Relaxed point defects in SiO2 (P43212)

Each is one defect in a periodic cell, named by the atoms that it adds and removes. Nearby atoms may have rearranged, and its site needn't be the most stable one. Unless it was free, the lattice is the bulk crystal's, which may come from another functional.

One interstitial He atom (HeO48Si24), relaxed in r2SCAN with the lattice free:
73
Lattice="-7.3139 -7.5742 -0.0172 -7.2932 7.5527 0.0176 -7.3029 -0.0327 -8.8272" pbc="T T T"
Si -21.191 0.345 -8.784
Si -13.877 0.361 -8.812
Si -9.67 0.949 -8.683
Si -16.924 0.999 -8.653
O -13.638 -1.17 -8.356
O -13.517 6.382 -8.434
O -9.643 2.363 -7.904
O -10.393 -0.174 -7.773
O -16.865 2.388 -7.836
O -13.97 -3.681 -7.669
O -17.56 -0.154 -7.723
O -13.413 -6.279 -7.579
O -13.36 1.34 -7.646
O -13.941 3.94 -7.586
O -17.324 -2.726 -7.207
O -10.041 -2.693 -7.167
Si -13.313 -4.871 -6.794
Si -13.294 2.701 -6.78
Si -10.212 -4.229 -6.711
Si -10.208 3.311 -6.73
Si -17.441 -1.252 -6.557
Si -10.176 -1.207 -6.558
O -11.766 -4.573 -6.48
O -11.756 2.998 -6.429
O -8.826 -0.805 -5.766
O -16.124 -0.938 -5.679
O -11.444 -1.162 -5.573
O -11.461 6.371 -5.645
O -14.108 -4.971 -5.402
O -14.122 2.525 -5.416
O -9.407 3.05 -5.355
O -9.437 -4.463 -5.314
O -13.784 -0.625 -4.591
O -6.498 -0.644 -4.635
Si -15.438 2.545 -4.492
Si -8.134 2.563 -4.492
Si -8.074 -0.469 -4.375
Si -4.981 -1.029 -4.291
Si -15.364 -0.487 -4.329
Si -12.276 -1.019 -4.211
O -15.719 1.045 -3.968
O -8.375 1.06 -3.951
O -12.276 5.129 -3.47
O -12.295 -2.426 -3.42
O -4.257 0.112 -3.409
O -7.909 -4.029 -3.251
O -11.58 0.122 -3.304
O -8.589 -1.455 -3.209
O -7.974 3.552 -3.232
O -15.82 -1.419 -3.102
O -11.993 -4.965 -2.816
O -11.949 2.661 -2.769
Si -8.624 -2.855 -2.399
Si -11.729 -3.455 -2.318
Si -11.718 4.185 -2.296
Si -8.613 4.733 -2.334
Si -4.473 1.131 -2.185
O -10.152 -3.239 -2.089
Si -11.795 1.195 -2.122
O -10.158 4.448 -2.012
O -5.785 0.675 -1.364
O -13.144 0.816 -1.32
O -3.18 1.128 -1.23
O -10.525 1.214 -1.137
O -7.838 -2.7 -1.007
O -7.803 4.803 -0.951
O -5.211 -3.082 -0.934
He -11.056 -1.221 -0.946
O -5.186 4.334 -0.895
O -8.135 0.64 -0.285
O -0.861 0.55 -0.2
Si -6.515 -2.642 -0.09
Si -6.462 4.889 -0.07
